Relaxed point defects in Na4ZnWN4 (I222)

Each is one defect in a periodic cell, named by the atoms that it adds and removes. Nearby atoms may have rearranged, and its site needn't be the most stable one. Unless it was free, the lattice is the bulk crystal's, which may come from another functional.

N in place of one Zn atom (N25Na24W6Zn5, charge +3), loosely relaxed in r2SCAN:
60
Lattice="-2.666 -8.5347 -4.7234 2.666 -8.5347 4.7234 -10.664 0 0" pbc="T T T"
W -10.831 -8.63 -4.649
N -6.479 -9.49 -3.677
N -9.641 -7.502 -3.699
N -11.654 -9.725 -3.515
Na -2.518 -11.489 -3.076
Na -7.926 -11.44 -3.097
Na -5.237 -11.354 -2.786
Na -5.289 -5.734 -2.803
Na -10.52 -11.481 -2.675
Na -10.68 -5.683 -2.712
Na -2.663 -8.566 -2.125
Na -8.081 -8.485 -2.008
Na -10.683 -8.606 -1.559
Na -5.313 -2.883 -1.571
Na -5.493 -8.736 -1.235
N -6.759 -12.382 -1.081
N -6.811 -6.751 -1.069
N -3.839 -4.754 -1.112
N -1.394 -12.407 -1.002
N -3.757 -10.374 -1.049
N -9.105 -10.324 -1.007
N -1.49 -6.805 -0.996
N -9.154 -4.679 -1.044
W -7.92 -11.369 0.028
Zn -5.252 -11.44 0.005
W -2.582 -11.393 0.043
W -7.993 -5.72 0.018
Zn -5.323 -5.71 0.028
W -2.668 -5.729 0.019
Zn 0.002 -5.644 0.014
Zn -10.579 -11.364 0.098
N -1.142 -15.992 0.533
N -1.475 -4.65 1.039
N -3.787 -12.441 1.066
N -6.7 -10.356 1.058
N -9.205 -6.667 1.122
N -6.779 -4.759 1.125
N -9.093 -12.344 1.16
N -1.399 -10.399 1.172
N -3.871 -6.673 1.153
Na -0.213 -8.336 1.305
Na -5.389 -14.18 1.592
Na 0.059 -14.122 1.586
Na -8.112 -8.625 1.583
Na -5.362 -8.538 1.626
Na -2.782 -8.627 1.73
Na -5.257 -11.446 2.803
Na 0.097 -11.423 2.914
Na -5.327 -5.686 2.921
Na -0.027 -5.631 2.853
Na -8.062 -5.687 3.108
Na -2.664 -5.614 3.058
Na -7.813 -11.281 3.167
N -4.313 -9.508 3.609
N -1.316 -7.575 3.575
N 1.563 -9.205 3.757
N -7.196 -7.807 3.954
N 2.236 -8.177 4.336
Zn -2.91 -8.375 4.546
W -0.169 -8.489 4.651

N in place of one Zn atom (N25Na24W6Zn5, charge -1), loosely relaxed in r2SCAN:
60
Lattice="-2.666 -8.5347 -4.7234 2.666 -8.5347 4.7234 -10.664 0 0" pbc="T T T"
W -10.604 -8.658 -4.58
N -4.228 -7.367 -3.769
N -11.587 -9.813 -3.608
N -6.478 -9.538 -3.642
N -9.398 -7.64 -3.514
Na -8.095 -11.241 -3.151
Na -8.008 -5.725 -3.105
Na -10.716 -5.796 -2.884
Na -5.374 -11.394 -2.825
Na -5.373 -5.637 -2.85
Na -10.673 -11.62 -2.598
Na -2.625 -8.541 -2.518
Na -7.955 -8.592 -1.847
Na -5.219 -8.455 -1.658
Na -10.724 -8.669 -1.481
Na -10.652 -2.775 -1.521
Na -11.215 -14.772 -1.221
N -3.805 -10.381 -1.151
N -1.554 -6.796 -1.087
N -9.221 -4.725 -1.093
N -3.884 -4.725 -1.129
N -6.833 -12.462 -1.011
N -1.498 -12.509 -0.979
N -9.184 -10.417 -1
N -6.848 -6.731 -1.05
N -9.266 -15.564 -0.149
Zn -0.043 -5.741 -0.051
Zn -5.326 -11.38 -0.005
W -2.664 -11.384 -0.006
W -8.031 -5.702 0.016
Zn -5.371 -5.687 -0.026
W -2.712 -5.73 -0.033
W -7.988 -11.408 0.071
Zn 0.004 -11.439 0.124
N -1.523 -4.663 0.988
N -6.821 -4.618 0.986
N -3.876 -12.332 1.103
N -6.78 -10.368 1.095
N -1.473 -10.371 1.07
N -9.23 -6.695 1.114
N -3.92 -6.679 1.092
N -9.161 -12.363 1.206
Na 0.013 -2.867 1.539
Na -0.009 -14.194 1.576
Na -5.313 -8.583 1.582
Na -0.059 -8.523 1.628
Na -8.096 -8.628 1.887
Na -2.673 -8.526 1.85
Na -0.213 -5.597 2.766
Na -5.598 -5.53 2.784
Na -5.326 -11.392 2.906
Na 0.005 -11.39 2.937
Na -2.644 -11.341 3.106
Na -2.85 -5.81 3.119
N -6.545 -7.695 3.491
N -4.102 -9.508 3.595
N 1.132 -9.499 3.581
N -1.227 -7.509 3.585
Zn -2.619 -8.534 4.713
W 0.025 -8.497 4.676

N in place of one Zn atom (N25Na24W6Zn5, charge +2, atomic moments summing to 0.8 μB), loosely relaxed in r2SCAN:
60
Lattice="-2.666 -8.5347 -4.7234 2.666 -8.5347 4.7234 -10.664 0 0" pbc="T T T"
W -10.806 -8.634 -4.639
N -9.623 -7.492 -3.704
N -6.46 -9.492 -3.638
N -11.64 -9.713 -3.495
Na -2.521 -11.488 -3.086
Na -7.932 -11.429 -3.111
Na -8.036 -5.666 -3.107
Na -5.252 -11.369 -2.789
Na -5.297 -5.783 -2.816
Na -10.522 -11.474 -2.653
Na -10.677 -5.67 -2.722
Na -2.674 -8.565 -2.142
Na -8.068 -8.483 -2.026
Na -10.68 -8.584 -1.536
Na -5.516 -8.769 -1.208
N -6.772 -12.399 -1.079
N -3.756 -10.387 -1.068
N -9.163 -4.679 -1.05
N -3.846 -4.737 -1.117
N -1.392 -12.414 -1.008
N -9.097 -10.312 -1.006
N -6.835 -6.763 -1.042
N -1.508 -6.792 -1.015
Zn -5.243 -11.462 0.003
W -7.919 -11.366 0.025
W -2.587 -11.404 0.033
W -8.007 -5.715 0.032
Zn -5.342 -5.726 0.016
W -2.689 -5.728 0.009
Zn -0.009 -5.643 0.013
Zn -10.581 -11.337 0.109
N -1.062 -15.986 0.496
N -6.687 -10.353 1.041
N -1.494 -4.664 1.046
N -3.779 -12.457 1.071
N -9.226 -6.665 1.13
N -3.892 -6.692 1.132
N -6.796 -4.747 1.13
N -9.09 -12.315 1.181
N -1.417 -10.397 1.156
Na -0.237 -8.33 1.369
Na -8.129 -8.627 1.547
Na 0.05 -14.08 1.583
Na -2.804 -8.641 1.73
Na -5.406 -8.519 1.676
Na -5.241 -11.469 2.798
Na 0.091 -11.363 2.937
Na -5.364 -5.678 2.911
Na -0.047 -5.635 2.866
Na -2.632 -11.41 3.119
Na -8.075 -5.697 3.12
Na -2.694 -5.649 3.054
Na -7.802 -11.276 3.15
N -4.297 -9.529 3.623
N -1.316 -7.569 3.567
N 1.617 -9.192 3.762
N -7.125 -7.804 3.902
N 2.306 -8.171 4.311
Zn -2.878 -8.392 4.554
W -0.161 -8.482 4.663

N in place of one Zn atom (N25Na24W6Zn5, charge -2, atomic moments summing to 0.7 μB), loosely relaxed in r2SCAN:
60
Lattice="-2.666 -8.5347 -4.7234 2.666 -8.5347 4.7234 -10.664 0 0" pbc="T T T"
W -10.621 -8.61 -4.616
N -11.585 -9.821 -3.666
N -4.33 -7.352 -3.741
N -6.51 -9.568 -3.631
N -9.365 -7.674 -3.495
Na -8.143 -11.219 -3.148
Na -8 -5.746 -3.079
Na -10.718 -5.829 -2.993
Na -5.398 -11.43 -2.83
Na -2.585 -8.469 -2.757
Na -5.379 -5.604 -2.805
Na -10.716 -11.626 -2.61
Na -7.94 -8.591 -1.834
Na -5.178 -8.448 -1.65
Na -10.737 -8.677 -1.538
Na -10.661 -2.796 -1.506
N -3.801 -10.42 -1.179
Na -11.199 -14.896 -1.116
N -1.539 -6.782 -1.128
N -9.194 -4.731 -1.095
N -3.879 -4.706 -1.126
N -6.842 -12.459 -0.99
N -1.493 -12.537 -0.957
N -9.195 -10.42 -1.013
N -6.824 -6.73 -1.019
N -9.187 -15.48 -0.065
Zn -10.683 -5.757 -0.095
W -2.691 -5.722 -0.058
Zn -5.329 -11.375 0.005
W -2.668 -11.396 -0.011
W -8.015 -5.704 0.032
Zn -5.349 -5.673 0.015
Zn -5.31 -0.03 -0.007
W -7.994 -11.384 0.076
Zn 0.008 -11.436 0.118
N -1.475 -10.371 1.049
N -1.493 -4.664 0.961
N -6.813 -4.613 1.003
N -3.882 -12.322 1.117
N -6.781 -10.339 1.083
N -9.212 -6.712 1.115
N -3.88 -6.687 1.058
N -9.154 -12.322 1.234
Na 0.001 -14.199 1.542
Na -0.016 -2.833 1.521
Na -0.024 -8.555 1.637
Na -5.329 -8.518 1.634
Na -2.673 -8.536 1.832
Na -8.054 -8.629 2.029
Na -0.191 -5.627 2.745
Na -5.33 -11.357 2.93
Na 0.001 -11.397 2.927
Na -5.691 -5.527 2.884
Na -2.64 -11.299 3.112
Na -2.914 -5.866 3.13
N -6.488 -7.665 3.459
N -4.097 -9.479 3.562
N 1.092 -9.536 3.613
N -1.25 -7.531 3.566
W -0.017 -8.511 4.685

N in place of one W atom (N25Na24W5Zn6, charge +1, atomic moments summing to 1.4 μB), loosely relaxed in r2SCAN:
60
Lattice="-2.666 -8.5347 -4.7234 2.666 -8.5347 4.7234 -10.664 0 0" pbc="T T T"
Zn -2.72 -8.586 -4.66
Zn -8.007 -8.348 -4.441
N -6.544 -9.603 -3.731
N -4.111 -7.59 -3.674
N -9.231 -7.295 -3.447
Na -7.943 -11.418 -3.066
Na -10.605 -11.397 -2.968
Na -2.657 -5.732 -3.03
Na -7.944 -5.507 -2.953
Na -5.328 -11.431 -2.886
Na -5.31 -5.732 -2.844
Na -10.613 -5.616 -2.801
Na -10.786 -8.552 -2.2
Na -5.498 -8.636 -1.781
Na -8.184 -8.419 -1.553
Na -10.712 -2.929 -1.597
Na -5.323 -2.909 -1.562
Na -5.178 -14.15 -1.485
Na -10.518 -14.043 -1.476
Na -2.914 -8.354 -1.277
N -6.844 -12.423 -1.104
N -1.518 -12.315 -1.128
N -9.235 -10.403 -1.148
N -3.94 -10.371 -1.097
N -1.37 -6.669 -1.085
N -6.72 -6.695 -1.008
N -3.758 -4.655 -1.032
N -9.071 -4.606 -0.936
Zn -0.056 -11.3 -0.087
W -8.063 -11.435 -0.049
Zn -5.389 -11.414 -0.009
W -2.724 -11.345 -0.015
Zn -10.55 -5.688 0.019
Zn -5.221 -5.689 0.033
W -2.558 -5.683 0.029
W -7.902 -5.693 0.102
N -8.981 -1.139 0.395
N -9.261 -12.476 0.978
N -1.571 -10.293 1.044
N -3.738 -6.782 1.023
N -3.856 -12.35 1.12
N -6.887 -10.423 1.053
N -9.077 -6.729 1.142
N -1.381 -4.709 1.135
Na -5.443 -8.499 1.245
N -6.691 -4.748 1.207
Na -0.15 -8.403 1.355
Na 0.023 -2.855 1.568
Na -8.115 -8.676 1.919
Na -2.754 -8.545 2.129
Na -0.024 -11.357 2.705
Na -5.427 -11.276 2.83
Na 0.123 -5.745 2.844
Na -5.135 -5.946 2.948
N 1.198 -9.627 3.648
N -6.364 -7.984 3.605
N -1.16 -7.553 3.614
N -4.478 -9.287 3.759
N -5.685 -8.971 4.176
W -0.019 -8.598 4.654

N in place of one W atom (N25Na24W5Zn6, charge +2, atomic moments summing to 2.1 μB), loosely relaxed in r2SCAN:
60
Lattice="-2.666 -8.5347 -4.7234 2.666 -8.5347 4.7234 -10.664 0 0" pbc="T T T"
Zn -2.707 -8.586 -4.619
Zn -7.982 -8.371 -4.512
N -6.554 -9.592 -3.71
N -4.128 -7.583 -3.667
N -9.161 -7.424 -3.364
Na -7.959 -11.437 -3.069
Na -10.634 -11.441 -2.98
Na -2.664 -5.731 -3.046
Na -7.93 -5.48 -2.951
Na -5.342 -11.435 -2.886
Na -5.298 -5.687 -2.891
Na -10.629 -5.631 -2.807
Na -10.805 -8.609 -2.049
Na -5.44 -8.596 -1.776
Na -5.183 -14.124 -1.589
Na -10.737 -2.938 -1.603
Na -5.342 -2.937 -1.58
Na -10.539 -14.043 -1.506
Na -8.092 -8.5 -1.393
N -9.246 -10.442 -1.167
Na -2.879 -8.385 -1.214
N -6.85 -12.487 -1.065
N -1.533 -12.342 -1.117
N -3.945 -10.387 -1.12
N -6.73 -6.68 -1.064
N -1.359 -6.67 -1.113
N -3.756 -4.648 -1.063
N -9.079 -4.599 -0.966
Zn -0.072 -11.323 -0.085
W -8.067 -11.451 -0.045
Zn -5.399 -11.405 -0.014
W -2.731 -11.348 -0.024
Zn -10.553 -5.682 0.006
Zn -5.219 -5.689 -0.029
W -2.564 -5.683 -0.011
W -7.906 -5.694 0.065
N -8.94 -1.074 0.474
N -9.262 -12.458 1.006
N -6.905 -10.396 1.028
N -1.577 -10.275 1.018
N -3.739 -6.798 0.972
N -3.877 -12.322 1.128
N -9.078 -6.741 1.107
N -1.392 -4.71 1.104
Na -5.438 -8.494 1.235
N -6.691 -4.759 1.168
Na -0.14 -8.412 1.346
Na 0.005 -2.873 1.584
Na -8.11 -8.654 1.96
Na -2.756 -8.548 2.099
Na -0.045 -11.33 2.708
Na -5.424 -11.223 2.845
Na -5.176 -5.92 2.818
Na 0.108 -5.744 2.828
N -6.321 -7.961 3.639
N 1.179 -9.598 3.658
N -1.219 -7.528 3.665
N -4.419 -9.232 3.852
N -5.648 -8.918 4.252
W -0.014 -8.581 4.678

Na in place of one N atom (N23Na25W6Zn6, charge +1, atomic moments summing to 0.5 μB), loosely relaxed in r2SCAN:
60
Lattice="-2.666 -8.5347 -4.7234 2.666 -8.5347 4.7234 -10.664 0 0" pbc="T T T"
W -5.276 -8.478 -4.663
Zn -7.943 -8.539 -4.546
N -11.77 -9.687 -3.908
N -6.412 -9.55 -3.581
N -9.468 -7.557 -3.611
N -4.019 -7.54 -3.587
Na -7.876 -5.795 -3.036
Na -5.229 -5.635 -2.951
Na -2.526 -5.795 -2.91
Na -3.007 -9.603 -2.755
Na -5.227 -11.376 -2.65
Na -10.468 -11.225 -2.749
Na -7.93 -8.592 -1.786
Na -10.587 -8.549 -1.757
Na -5.29 -8.345 -1.58
Na -10.551 -14.036 -1.52
Na -5.198 -14.044 -1.311
N -1.552 -12.217 -1.149
N -6.875 -6.685 -1.053
N -6.863 -12.391 -0.983
N -9.216 -10.307 -0.999
N -9.316 -4.696 -1.03
N -3.964 -4.538 -1
N -3.977 -10.166 -0.836
Na -2.541 -8.302 -0.375
Zn -0.151 -5.96 -0.118
Zn -5.461 -5.645 -0.091
W -2.738 -11.307 0.024
Zn -0.07 -11.314 0.032
W -8.079 -5.657 0.028
W -8.069 -11.369 0.057
Zn -5.412 -11.362 0.17
W -2.872 -5.402 0.241
N -3.844 -6.773 1.02
N -9.291 -12.394 1.093
N -3.877 -12.418 1.056
N -1.567 -10.263 1.095
N -9.223 -6.649 1.131
N -1.376 -4.665 1.102
N -6.893 -4.601 1.057
Na 0.615 -3.482 1.129
N -6.889 -10.41 1.193
Na -5.206 -8.687 1.543
Na -5.147 -2.952 1.549
Na 0.156 -8.591 1.572
Na -7.779 -14.055 1.66
Na -7.864 -8.407 1.751
Na -2.533 -8.366 2.241
Na -5.228 -5.7 2.721
Na 0.064 -5.697 2.842
Na -0.074 -11.286 2.867
Na -5.432 -11.342 3.049
Na -8.107 -11.334 3.119
Na -2.76 -11.344 3.063
N -4.051 -9.488 3.596
N 1.183 -9.435 3.593
N -6.431 -7.46 3.567
N -1.162 -7.375 3.87
Zn -7.956 -8.354 4.473
W -5.267 -8.53 4.642

Zn in place of one N atom (N23Na24W6Zn7, charge +3), loosely relaxed in r2SCAN:
60
Lattice="-2.666 -8.5347 -4.7234 2.666 -8.5347 4.7234 -10.664 0 0" pbc="T T T"
W -10.671 -8.517 -4.631
Zn -7.99 -8.511 -4.366
N -11.933 -9.46 -3.624
N -6.394 -9.453 -3.511
N -9.537 -7.472 -3.509
Na -10.436 -11.236 -3.161
Na -2.466 -11.43 -3.11
Na -7.844 -11.293 -3.066
Na -5.205 -11.385 -2.916
Na -5.401 -5.788 -2.885
Na -10.656 -5.589 -2.819
Na -3.005 -8.472 -2.513
Na -8.18 -8.365 -1.711
Na -10.813 -8.72 -1.591
Na -2.495 -14.308 -1.526
Na -5.625 -8.743 -1.392
Na -5.588 -3.219 -1.255
N -9.092 -10.377 -1.169
N -6.692 -12.391 -1.084
N -6.792 -6.673 -1.111
N -3.736 -4.894 -1.119
N -1.415 -12.328 -1.002
N -3.747 -10.178 -1.038
N -9.133 -4.576 -1.012
Zn -10.538 -11.355 -0.179
Zn -5.28 -5.869 -0.054
W -7.919 -11.36 -0.047
Zn -5.28 -11.408 0.032
W -2.592 -11.28 0.025
Zn -2.72 -8.638 -0.005
W -2.636 -5.844 0.003
W -7.892 -5.611 -0.001
Zn -10.478 -5.548 0.154
N -1.435 -15.788 0.679
N -1.5 -10.02 0.941
N -9.146 -12.327 1.029
N -6.749 -10.326 1.013
N -3.695 -7.064 0.951
N -1.433 -4.857 1.011
N -6.604 -4.65 0.998
N -3.757 -12.28 1.117
N -9.072 -6.583 1.128
Na -0.12 -13.982 1.273
Na -5.36 -14.152 1.578
Na -8.041 -8.553 1.685
Na -5.359 -8.578 1.725
Na -0.04 -8.3 1.659
Na -2.68 -8.8 2.529
Na -0.108 -11.314 2.735
Na -5.416 -11.253 2.822
Na -5.271 -5.651 2.873
Na -8.067 -11.332 3.08
Na -7.876 -5.655 3.053
Na -2.587 -5.709 3.13
N 1.127 -9.526 3.543
N -6.41 -7.549 3.555
N -1.277 -7.512 3.724
N -4.138 -9.714 3.996
Zn -7.999 -8.449 4.375
W 0.007 -8.481 4.68

Zn in place of one W atom (N24Na24W5Zn7, charge -4), loosely relaxed in r2SCAN:
60
Lattice="-2.666 -8.5347 -4.7234 2.666 -8.5347 4.7234 -10.664 0 0" pbc="T T T"
Zn -8.09 -8.58 -4.676
N -12.065 -9.614 -3.604
N -6.472 -9.569 -3.609
N -4.195 -7.528 -3.627
N -9.252 -7.365 -3.626
Na -2.918 -11.223 -3.092
Na -7.668 -5.819 -3.067
Na -10.876 -11.385 -2.942
Na -10.381 -5.548 -2.906
Na -5.563 -11.545 -2.824
Na -4.995 -5.56 -2.813
Na -10.666 -8.49 -1.965
Na -2.69 -8.554 -1.915
Na -8.003 -8.478 -1.894
Na -5.345 -8.548 -1.608
Na -10.329 -2.548 -1.316
Na -5.843 -14.702 -1.157
N -1.547 -12.409 -1.114
N -9.174 -10.358 -1.101
N -1.502 -6.675 -1.119
N -9.12 -4.638 -1.087
N -6.809 -12.428 -1.023
N -3.909 -10.374 -1.019
N -6.748 -6.698 -1.01
N -3.869 -4.6 -0.974
Zn -10.66 -11.403 -0.083
Zn -10.661 -5.673 -0.076
Zn -8.001 -17.058 -0.003
W -7.998 -11.375 -0.006
W -2.663 -11.375 -0.001
W -7.993 -5.681 0.003
W -2.661 -5.668 0.001
Zn -5.334 -11.404 0.067
Zn -5.332 -5.67 0.086
N -9.185 -12.445 0.995
N -1.417 -10.38 1.023
N -9.243 -6.702 1.009
N -1.457 -4.607 0.986
Na 0.52 -14.71 1.14
N -3.781 -12.418 1.101
N -6.822 -10.372 1.102
N -3.825 -6.683 1.11
N -6.87 -4.637 1.098
Na -5.64 -2.56 1.345
Na 0.013 -8.55 1.609
Na -2.647 -8.563 1.911
Na -7.996 -8.486 1.89
Na -5.336 -8.494 1.959
Na 0.248 -11.557 2.801
Na -0.328 -5.565 2.823
Na -5.108 -11.399 2.921
Na -5.617 -5.55 2.925
Na -2.393 -11.209 3.108
Na -8.321 -5.811 3.061
N -3.938 -9.619 3.596
N 1.136 -9.582 3.611
N -1.145 -7.531 3.618
N -6.752 -7.374 3.616
Zn -7.917 -8.577 4.672
W -0.002 -8.544 4.717

Zn in place of one W atom (N24Na24W5Zn7, charge -3, atomic moments summing to 0.8 μB), loosely relaxed in r2SCAN:
60
Lattice="-2.666 -8.5347 -4.7234 2.666 -8.5347 4.7234 -10.664 0 0" pbc="T T T"
Zn -8.04 -8.589 -4.681
N -6.477 -9.578 -3.613
N -12.045 -9.547 -3.592
N -4.19 -7.529 -3.631
N -9.253 -7.437 -3.627
Na -2.911 -11.192 -3.108
Na -7.668 -5.834 -3.088
Na -10.865 -11.373 -2.931
Na -10.377 -5.572 -2.919
Na -5.546 -11.542 -2.803
Na -4.998 -5.551 -2.812
Na -10.66 -8.49 -1.912
Na -7.989 -8.506 -1.868
Na -2.696 -8.535 -1.877
Na -5.343 -8.544 -1.611
Na -10.372 -2.586 -1.382
Na -5.819 -14.693 -1.215
N -1.542 -12.399 -1.116
N -9.173 -10.374 -1.1
N -1.502 -6.663 -1.119
N -9.124 -4.64 -1.1
N -6.813 -12.447 -1.018
N -3.908 -10.367 -1.018
N -6.752 -6.698 -1.012
N -3.87 -4.584 -0.975
Zn -10.658 -11.407 -0.078
Zn -10.667 -5.663 -0.078
W -8.002 -11.394 0
W -2.664 -11.365 0.001
W -7.994 -5.681 -0.003
W -2.661 -5.651 0
W -2.669 -0.015 -0.001
Zn -5.337 -11.406 0.069
Zn -5.327 -5.664 0.082
N -9.186 -12.464 1.001
N -1.42 -10.372 1.025
N -9.24 -6.698 1.005
N -1.456 -4.59 0.986
N -3.787 -12.406 1.108
N -6.825 -10.383 1.102
N -3.827 -6.67 1.108
N -6.869 -4.643 1.101
Na 0.493 -14.701 1.194
Na -5.595 -2.61 1.411
Na 0.012 -8.544 1.609
Na -8.009 -8.507 1.867
Na -5.341 -8.486 1.904
Na -2.637 -8.537 1.871
Na 0.235 -11.551 2.796
Na -0.325 -5.555 2.822
Na -5.117 -11.379 2.914
Na -5.621 -5.571 2.927
Na -2.404 -11.184 3.122
Na -8.319 -5.827 3.078
N 1.14 -9.579 3.614
N -3.953 -9.543 3.587
N -1.148 -7.533 3.626
N -6.746 -7.436 3.616
Zn -7.958 -8.585 4.679
Zn -5.339 -8.527 4.718

W in place of one Na atom (N24Na23W7Zn6, charge +5), loosely relaxed in r2SCAN:
60
Lattice="-2.666 -8.5347 -4.7234 2.666 -8.5347 4.7234 -10.664 0 0" pbc="T T T"
Zn -7.95 -8.533 -4.645
N -9.485 -7.538 -3.662
N -11.896 -9.542 -3.646
N -6.329 -9.246 -3.502
Na -7.902 -5.876 -3.249
Na -10.815 -11.517 -3.05
Na -8.165 -11.384 -3.096
W -2.641 -5.675 -3.056
Na -2.816 -11.232 -3.031
Na -5.416 -11.266 -2.795
Na -5.539 -5.71 -2.555
Na -10.355 -5.602 -2.648
Na -2.693 -8.715 -1.827
Na -8.066 -8.608 -1.845
Na -10.678 -8.541 -1.697
N -1.715 -6.583 -1.656
N -3.539 -4.692 -1.689
Na -10.615 -14.21 -1.513
Na -2.546 -14.202 -1.549
Na -5.464 -8.621 -1.372
N -6.884 -12.387 -1.153
N -1.623 -12.203 -1.194
Na -10.363 -2.55 -1.189
N -9.218 -10.479 -0.949
N -4.056 -10.358 -0.946
N -6.893 -6.855 -0.919
N -9.148 -4.579 -0.87
Zn -0.227 -11.163 -0.214
W -2.659 -5.648 -0.245
W -8.13 -11.662 0.014
W -2.781 -11.348 0.031
W -7.938 -0.109 0.002
W -2.594 -16.802 0.059
Zn -5.43 -11.576 0.069
W -8.029 -5.738 0.114
Zn 0.141 -5.36 0.346
Zn -5.527 -6.105 0.364
N -1.199 -15.434 0.834
N -9.445 -13.061 0.762
N -3.766 -6.673 0.806
N -1.567 -4.626 0.838
N -3.873 -12.494 1.075
N -1.54 -10.297 1.059
N -7.068 -10.766 1.237
N -9.277 -6.635 1.229
N -6.776 -4.835 1.224
Na -5.344 -8.987 1.645
Na -8.024 -8.579 1.746
Na -0.077 -8.414 1.656
Na -2.742 -8.533 1.987
Na 0.211 -11.113 2.654
Na -5.159 -11.57 2.888
Na -2.615 -5.629 2.949
Na -2.514 -11.35 3.064
Na -5.341 -5.804 3.128
N -6.384 -7.764 3.46
N -1.18 -7.497 3.655
N -4.02 -9.722 3.797
N 1.204 -9.36 3.789
Zn -7.859 -8.444 4.637

W in place of one Na atom (N24Na23W7Zn6, charge +4, atomic moments summing to 0.8 μB), loosely relaxed in r2SCAN:
60
Lattice="-2.666 -8.5347 -4.7234 2.666 -8.5347 4.7234 -10.664 0 0" pbc="T T T"
Zn -7.942 -8.547 -4.65
N -11.88 -9.547 -3.656
N -9.476 -7.551 -3.67
N -6.325 -9.244 -3.493
Na -8.145 -11.393 -3.085
Na -10.815 -11.505 -3.027
Na -2.822 -11.237 -3.045
W -2.635 -5.684 -3.014
Na -5.416 -11.276 -2.804
Na -10.367 -5.63 -2.672
Na -5.53 -5.69 -2.599
Na -2.67 -8.699 -1.818
Na -8.059 -8.602 -1.831
Na -10.687 -8.517 -1.687
N -1.674 -6.593 -1.662
N -3.582 -4.704 -1.707
Na -10.62 -14.205 -1.507
Na -5.425 -8.562 -1.392
N -1.631 -12.199 -1.201
Na -10.375 -2.563 -1.185
N -6.898 -12.394 -1.135
N -4.056 -10.335 -0.95
N -9.226 -10.473 -0.943
N -6.884 -6.819 -0.939
N -9.161 -4.595 -0.881
Zn -0.218 -11.2 -0.187
W -2.666 -5.644 -0.174
W -8.135 -11.644 0.028
W -2.789 -11.344 0.02
W -7.927 -0.116 -0.016
W -2.586 -16.814 0.061
Zn -5.443 -11.55 0.055
W -8.029 -5.731 0.113
Zn -5.504 -6.039 0.332
Zn 0.104 -5.418 0.306
N -9.455 -13.027 0.795
N -1.189 -15.468 0.857
N -3.786 -6.696 0.853
N -1.557 -4.607 0.878
N -3.894 -12.488 1.051
N -1.548 -10.314 1.063
N -7.064 -10.75 1.246
N -9.27 -6.659 1.206
N -6.791 -4.813 1.221
Na -5.237 -14.411 1.466
Na -5.327 -8.945 1.621
Na -0.079 -8.43 1.655
Na -8.026 -8.587 1.767
Na -2.723 -8.528 1.977
Na 0.192 -11.161 2.691
Na -5.171 -11.571 2.874
Na -2.626 -5.629 2.95
Na -2.502 -11.388 3.069
Na -5.341 -5.81 3.096
Na 0.103 -5.658 3.132
N -6.382 -7.769 3.456
N -1.171 -7.492 3.666
N -4.012 -9.735 3.781
N 1.208 -9.375 3.792
Zn -7.859 -8.427 4.654

W in place of one Zn atom (N24Na24W7Zn5, charge +4), loosely relaxed in r2SCAN:
60
Lattice="-2.666 -8.5347 -4.7234 2.666 -8.5347 4.7234 -10.664 0 0" pbc="T T T"
N -12.02 -9.476 -3.755
N -3.988 -7.58 -3.758
N -6.525 -9.543 -3.655
N -9.469 -7.545 -3.664
Na -8.01 -5.647 -3.099
Na -2.68 -11.497 -3.05
Na -10.657 -11.368 -2.82
Na -5.342 -11.424 -2.791
Na -10.672 -5.657 -2.839
Na -5.334 -5.706 -2.787
Na -7.995 -8.542 -1.882
Na -10.659 -14.061 -1.661
Na -5.357 -2.936 -1.618
Na -5.392 -8.631 -1.469
Na -2.671 -8.532 -1.5
Na -10.606 -8.443 -1.489
N -6.827 -12.43 -1.078
N -1.474 -12.347 -1.077
N -3.881 -10.403 -1.072
N -9.183 -10.34 -1.095
N -6.815 -6.752 -1.056
N -1.457 -6.661 -1.102
N -9.174 -4.692 -1.094
N -3.852 -4.683 -1.069
W -10.658 -17.046 -0.002
Zn -5.333 -11.456 -0.001
W -7.996 -11.379 -0.024
W -2.671 -11.377 0.017
Zn -0.003 -11.313 -0.002
W -7.999 -5.695 -0.001
Zn -5.333 -5.731 -0.003
W -2.663 -5.693 0
Zn -10.663 -5.641 -0.001
Zn -5.333 -0.022 0.001
W -2.772 -0.009 0.005
N -3.837 -12.429 1.075
N -9.193 -12.346 1.075
N -6.789 -10.401 1.067
N -1.488 -10.336 1.09
N -3.849 -6.75 1.051
N -9.207 -6.66 1.103
N -6.812 -4.683 1.066
N -1.488 -4.691 1.093
Na -5.288 -8.623 1.454
Na -8.018 -8.544 1.51
Na -0.083 -8.426 1.475
Na -5.311 -2.936 1.615
Na -0.003 -14.063 1.66
Na -2.685 -8.547 1.886
Na -5.324 -11.422 2.789
Na -0.01 -11.363 2.815
Na -5.329 -5.703 2.78
Na 0.008 -5.656 2.838
Na -7.984 -11.5 3.048
Na -2.654 -5.648 3.098
N -4.145 -9.541 3.656
N -1.197 -7.548 3.659
N 1.361 -9.475 3.76
N -6.678 -7.573 3.752
W -5.235 -8.535 4.716
